Relaxed surfaces of Sc6SeS5 (C2/m)

Miller indices refer to the conventional cell with roughly a = 6.4 Å, b = 11.2 Å, c = 6.5 Å, beta = 109.5°. A slab's termination, or an adsorbate's site, needn't be the most stable one. Unless it was free, the lattice is the bulk crystal's, which may come from another functional.

A (10-1) slab (20 S, 24 Sc and 4 Se atoms), relaxed in r2SCAN:
48
Lattice="7.4298 0 0 0 11.1476 0 0 0 22.9872" pbc="T T F"
Se 1.865 5.574 7.253
S 5.565 5.574 7.341
S 5.572 1.823 7.384
S 5.572 9.325 7.384
S 1.861 1.854 7.454
S 1.861 9.294 7.454
Sc 3.729 0 7.683
Sc 7.419 0 7.765
Sc 3.793 3.659 7.751
Sc 7.358 3.66 7.761
Sc 3.793 7.488 7.751
Sc 7.358 7.488 7.761
Sc 5.594 5.574 9.958
Sc 1.766 1.935 10.13
Sc 5.652 1.954 10.052
Sc 1.832 5.574 10.108
Sc 1.766 9.213 10.13
Sc 5.652 9.194 10.052
S 7.416 0 10.248
S 3.709 3.719 10.246
S 3.709 7.429 10.246
Se 3.722 0 10.263
S 0 3.77 10.251
S 0 7.378 10.251
S 1.842 1.804 12.736
S 5.562 1.855 12.742
S 1.856 5.574 12.739
Se 5.55 5.574 12.724
S 1.842 9.344 12.736
S 5.562 9.293 12.742
Sc 0.01 0 12.879
Sc 0.075 3.639 12.857
Sc 3.619 3.62 12.935
Sc 0.075 7.509 12.857
Sc 3.619 7.527 12.935
Sc 3.677 0 13.029
Sc 1.913 1.914 15.226
Sc 5.478 1.915 15.236
Sc 1.852 5.574 15.222
Sc 1.913 9.233 15.226
Sc 5.478 9.233 15.236
Sc 5.542 5.574 15.305
S 7.411 3.72 15.533
S 7.411 7.427 15.533
S 3.706 0 15.646
S 3.7 3.751 15.603
S 3.7 7.396 15.603
Se 7.406 0 15.734

A (131) slab (20 S, 24 Sc and 4 Se atoms), relaxed in r2SCAN:
48
Lattice="8.3101 0 0 -3.3315 9.9677 0 0 0 23.0209" pbc="T T F"
S 3.303 6.644 7.321
Se -0.011 8.312 7.29
S 0.015 0.023 7.429
S 1.657 3.327 7.388
S -1.66 4.981 7.449
S 5.005 1.672 7.468
Sc -0.806 2.504 7.702
Sc 2.476 0.927 7.782
Sc 4.122 4.174 7.776
Sc 0.889 5.742 7.76
Sc 5.712 7.454 7.773
Sc 2.575 9.135 7.764
Sc 3.34 6.65 9.951
Sc 4.866 1.648 10.141
Sc 1.77 3.358 10.053
Sc 6.6 5.099 10.107
Sc -3.291 9.869 10.089
Sc -0.025 8.32 10.159
S 2.452 0.827 10.266
Se -0.833 2.5 10.288
S 4.186 4.178 10.273
S 0.835 5.823 10.261
S -2.498 7.483 10.268
S 2.481 9.144 10.253
S 6.61 4.976 12.748
Se 3.318 6.653 12.733
S 0.005 0.009 12.768
S 4.984 1.671 12.753
S 1.651 3.331 12.76
S 0.034 8.326 12.755
Sc 2.511 0.834 12.862
Sc 4.196 4.055 12.914
Sc -2.38 7.506 12.879
Sc 2.445 9.253 12.932
Sc 0.715 5.796 12.968
Sc 7.456 2.504 13.07
Sc 5.083 1.699 15.248
Sc -1.637 4.98 15.245
Sc 0.01 8.227 15.239
Sc 8.221 0.018 15.257
Sc 1.597 3.411 15.261
Sc 3.292 6.65 15.319
S 4.146 4.172 15.572
S 0.829 5.827 15.633
S 5.791 7.481 15.553
S 2.47 9.13 15.592
Se 2.496 0.842 15.731
S -0.818 2.51 15.7
